Relaxed point defects in La2MgRuO6 (R-3)

Each is one defect in a periodic cell, named by the atoms that it adds and removes. Nearby atoms may have rearranged, and its site needn't be the most stable one. Unless it was free, the lattice is the bulk crystal's, which may come from another functional.

One interstitial Ar atom (ArLa14Mg7O42Ru7, net moment 14 μB), relaxed in r2SCAN with the lattice free:
71
Lattice="-5.5269 6.5164 4.5461 -8.4625 -1.7393 -4.6035 -2.8865 -8.2682 4.5706" pbc="T T T"
O -11.406 -1.454 -1.507
O -6.032 -1.614 -1.35
La -8.643 -1.535 -1.337
O -9.698 -3.712 -1.224
O -6.884 -4.371 -1.033
O -9.556 0.708 -0.948
La -10.839 -7.155 -0.83
Mg -11.247 -0.076 -0.055
Mg -13.956 4.7 -0.056
Mg -8.493 -5.034 -0.04
Mg -5.638 0.016 -0.048
La -6.119 -2.935 0.705
O -12.909 -0.945 0.845
O -7.342 -0.791 0.802
O -10.13 -5.68 0.915
O -1.634 -0.569 0.948
O -10.021 4.054 0.921
La -2.892 1.618 0.959
O -12.876 -6.322 1.093
O -7.328 -6.334 1.109
La -11.293 -3.394 1.131
O -2.306 -3.167 1.07
O -10.035 -1.305 1.111
La -13.989 1.405 1.067
La -8.424 1.537 1.116
O -12.782 3.515 1.118
O -4.415 -1.226 1.187
O -10.982 -8.458 1.282
La -8.321 -8.462 1.291
O -8.376 -3.513 1.326
O -5.316 1.455 1.301
O -10.945 1.363 1.363
Ru -5.74 -6.787 2.245
Ru -11.296 -6.658 2.228
Ru -14.02 -1.845 2.25
Ru -8.453 -1.702 2.235
Ru -11.21 3.122 2.245
Ru -5.553 3.231 2.239
Ru -2.764 -1.527 2.276
Ar -4.298 -4.112 2.355
O -11.531 -4.897 3.128
O -14.107 -0.024 3.117
O -8.519 0.081 3.083
O -5.78 5.006 3.165
O -9.708 -7.068 3.324
O -6.826 -2.161 3.31
O -4.043 -7.108 3.378
O -6.249 -5.303 3.439
La -14.053 -5.089 3.433
La -8.553 -4.936 3.394
O -12.424 -2.219 3.375
La -11.205 -0.122 3.374
La -5.497 -0.065 3.377
O -9.63 2.754 3.391
O -6.844 -7.891 3.545
O -6.67 2.237 3.508
O -3.989 2.919 3.483
La -8.21 4.781 3.509
O -9.57 -2.606 3.63
O -15.112 -2.734 3.706
O -4.029 -2.067 3.842
Mg -11.24 -3.454 4.542
Mg -5.649 -3.302 4.586
Mg -8.369 1.536 4.554
O -10.036 0.357 5.31
O -7.354 -4.047 5.512
O -10.031 -4.725 5.591
La -8.499 -1.738 5.699
O -7.182 0.325 5.758
O -11.009 -2.04 5.957
O -5.524 -1.91 6.066
